Relaxed surfaces of BaTiO3 (P4mm)

Miller indices refer to the conventional cell with roughly a = 4.0 Å, c = 4.1 Å. A slab's termination, or an adsorbate's site, needn't be the most stable one. Unless it was free, the lattice is the bulk crystal's, which may come from another functional.

A (210) slab with H added as an adsorbate (10 Ba, 1 H, 30 O and 10 Ti atoms, net moment 1 μB), relaxed in r2SCAN with the first 18 atoms held:
51
Lattice="8.2259 0 0 0 8.8821 0 0 0 24.6821" pbc="T T F"
O 7.086 7.747 6.477
O 1.483 0.016 6.678
Ba 8.117 5.307 6.695
O 4.185 8.186 7.377
O 6.304 3.487 7.615
O 1.924 3.521 7.659
Ti 5.958 7.772 7.757
Ti 2.385 7.96 7.759
Ba 4.137 2.021 8.154
O 1.817 6.23 8.217
Ba 0.145 1.698 8.258
O 6.196 6.147 8.511
O 6.315 0.06 9.183
Ti 6.284 4.288 9.243
Ti 2.191 4.48 9.177
O 4.036 4.429 9.283
O 8.142 4.423 9.33
O 2.109 8.866 9.352
O 2.081 2.638 10.237
O 6.137 2.664 10.283
Ba 0.066 7.081 10.307
Ba 4.171 7.047 10.4
O 2.039 5.338 11.042
O 0.04 0.915 11.142
Ti 2.113 0.949 11.088
Ti 6.239 0.873 11.071
O 4.101 0.872 11.151
O 6.16 5.33 11.204
Ba 0.081 3.64 11.823
Ba 4.137 3.617 11.889
O 6.217 8.028 11.969
O 2.055 8.004 12.051
O 4.047 6.21 12.889
O 8.211 6.249 12.906
Ti 6.347 6.291 12.931
O 2.06 1.772 13.001
Ti 2.161 6.34 13.002
O 6.158 1.761 13.188
Ba 4.112 0.056 13.823
O 2.259 4.443 13.928
O 6.131 4.484 13.87
Ba 0.042 8.72 13.918
Ti 1.854 2.778 14.506
O 6.016 7.171 14.533
Ti 6.505 2.876 14.561
O 2.205 7.147 14.614
O 0.043 2.521 14.952
Ba 4.236 5.503 15.47
O 3.026 2.127 15.618
H 4.389 2.446 15.942
O 5.378 2.761 15.984

A (210) slab with H added as an adsorbate (10 Ba, 1 H, 30 O and 10 Ti atoms, net moment 1 μB), relaxed in r2SCAN with the first 18 atoms held:
51
Lattice="8.2259 0 0 0 8.8821 0 0 0 24.6821" pbc="T T F"
O 7.086 7.747 6.477
O 1.483 0.016 6.678
Ba 8.117 5.307 6.695
O 4.185 8.186 7.377
O 6.304 3.487 7.615
O 1.924 3.521 7.659
Ti 5.958 7.772 7.757
Ti 2.385 7.96 7.759
Ba 4.137 2.021 8.154
O 1.817 6.23 8.217
Ba 0.145 1.698 8.258
O 6.196 6.147 8.511
O 6.315 0.06 9.183
Ti 6.284 4.288 9.243
Ti 2.191 4.48 9.177
O 4.036 4.429 9.283
O 8.142 4.423 9.33
O 2.109 8.866 9.352
O 2.078 2.636 10.25
O 6.133 2.661 10.273
Ba 0.062 7.082 10.298
Ba 4.176 7.043 10.392
O 2.04 5.334 11.049
Ti 2.125 0.943 11.089
Ti 6.247 0.88 11.09
O 0.019 0.911 11.152
O 4.107 0.868 11.153
O 6.162 5.333 11.192
Ba 0.07 3.634 11.817
Ba 4.133 3.613 11.882
O 6.204 8.019 11.962
O 2.056 8.007 12.06
O 4.035 6.199 12.891
O 8.22 6.25 12.898
Ti 6.36 6.279 12.922
Ti 2.159 6.348 13
O 6.163 1.746 13.107
O 2.072 1.77 13.052
Ba 4.152 0.038 13.819
O 6.126 4.5 13.83
Ba 0.038 8.717 13.917
O 2.241 4.403 13.972
Ti 1.802 2.767 14.535
Ti 6.457 2.87 14.522
O 6.029 7.167 14.529
O 2.207 7.134 14.617
O 0.027 2.505 14.941
Ba 4.283 5.48 15.466
O 2.88 2.03 15.808
O 5.274 2.732 15.796
H 3.86 2.29 15.934

A (210) slab with H added as an adsorbate (10 Ba, 1 H, 30 O and 10 Ti atoms, net moment 1 μB), relaxed in r2SCAN with the first 18 atoms held:
51
Lattice="8.2259 0 0 0 8.8821 0 0 0 24.6821" pbc="T T F"
O 7.086 7.747 6.477
O 1.483 0.016 6.678
Ba 8.117 5.307 6.695
O 4.185 8.186 7.377
O 6.304 3.487 7.615
O 1.924 3.521 7.659
Ti 5.958 7.772 7.757
Ti 2.385 7.96 7.759
Ba 4.137 2.021 8.154
O 1.817 6.23 8.217
Ba 0.145 1.698 8.258
O 6.196 6.147 8.511
O 6.315 0.06 9.183
Ti 6.284 4.288 9.243
Ti 2.191 4.48 9.177
O 4.036 4.429 9.283
O 8.142 4.423 9.33
O 2.109 8.866 9.352
O 6.126 2.647 10.24
O 2.077 2.652 10.281
Ba 0.045 7.075 10.303
Ba 4.189 7.04 10.391
O 2.033 5.385 11.027
O 0.011 0.915 11.135
Ti 2.148 0.931 11.088
O 4.124 0.868 11.148
Ti 6.277 0.881 11.074
O 6.15 5.292 11.227
Ba 0.073 3.637 11.818
Ba 4.132 3.611 11.89
O 2.021 8.043 12.044
O 6.196 8.008 11.973
O 4.006 6.209 12.888
O 8.179 6.246 12.914
O 6.267 1.784 12.966
Ti 6.329 6.248 12.973
Ti 2.139 6.374 12.96
O 2.16 1.776 13.223
Ba 4.248 0.058 13.804
O 2.067 4.49 13.814
Ba 0.047 8.722 13.925
O 5.966 4.448 13.966
Ti 6.437 2.768 14.488
O 6.014 7.145 14.548
Ti 1.788 2.909 14.575
O 2.193 7.177 14.597
O 0.023 2.526 14.957
Ba 4.081 5.543 15.477
O 5.279 2.041 15.566
H 3.894 2.493 15.942
O 2.96 2.901 15.993

A (210) slab (10 Ba, 30 O and 10 Ti atoms), relaxed in r2SCAN with the first 18 atoms held:
50
Lattice="8.2259 0 0 0 8.8821 0 0 0 24.6821" pbc="T T F"
O 7.086 7.747 6.477
O 1.483 0.016 6.678
Ba 8.117 5.307 6.695
O 4.185 8.186 7.377
O 6.304 3.487 7.615
O 1.924 3.521 7.659
Ti 5.958 7.772 7.757
Ti 2.385 7.96 7.759
Ba 4.137 2.021 8.154
O 1.817 6.23 8.217
Ba 0.145 1.698 8.258
O 6.196 6.147 8.511
O 6.315 0.06 9.183
Ti 6.284 4.288 9.243
Ti 2.191 4.48 9.177
O 4.036 4.429 9.283
O 8.142 4.423 9.33
O 2.109 8.866 9.352
O 6.101 2.628 10.208
O 2.079 2.614 10.268
Ba 0.045 7.044 10.324
Ba 4.206 7.015 10.392
O 2.036 5.38 10.988
Ti 2.267 0.923 11.118
O 4.068 0.855 11.11
Ti 6.377 0.862 11.087
O 8.177 0.927 11.092
O 6.153 5.284 11.216
Ba 0.093 3.652 11.814
Ba 4.16 3.625 11.882
O 6.191 8.05 11.94
O 1.989 8.036 12
O 6.216 1.8 12.854
O 4.026 6.239 12.876
O 8.149 6.236 12.924
O 2.201 1.722 13.019
Ti 6.303 6.189 13.028
Ti 2.169 6.378 12.964
O 2.083 4.518 13.696
Ba 4.259 0.088 13.953
O 5.931 4.436 13.99
Ba 0.025 8.643 14.061
Ti 6.499 2.705 14.447
Ti 1.846 2.891 14.444
O 6.036 7.144 14.548
O 2.188 7.177 14.594
O 0.073 2.476 14.828
O 5.606 1.763 15.532
Ba 4.004 5.355 15.509
O 2.983 2.904 15.716
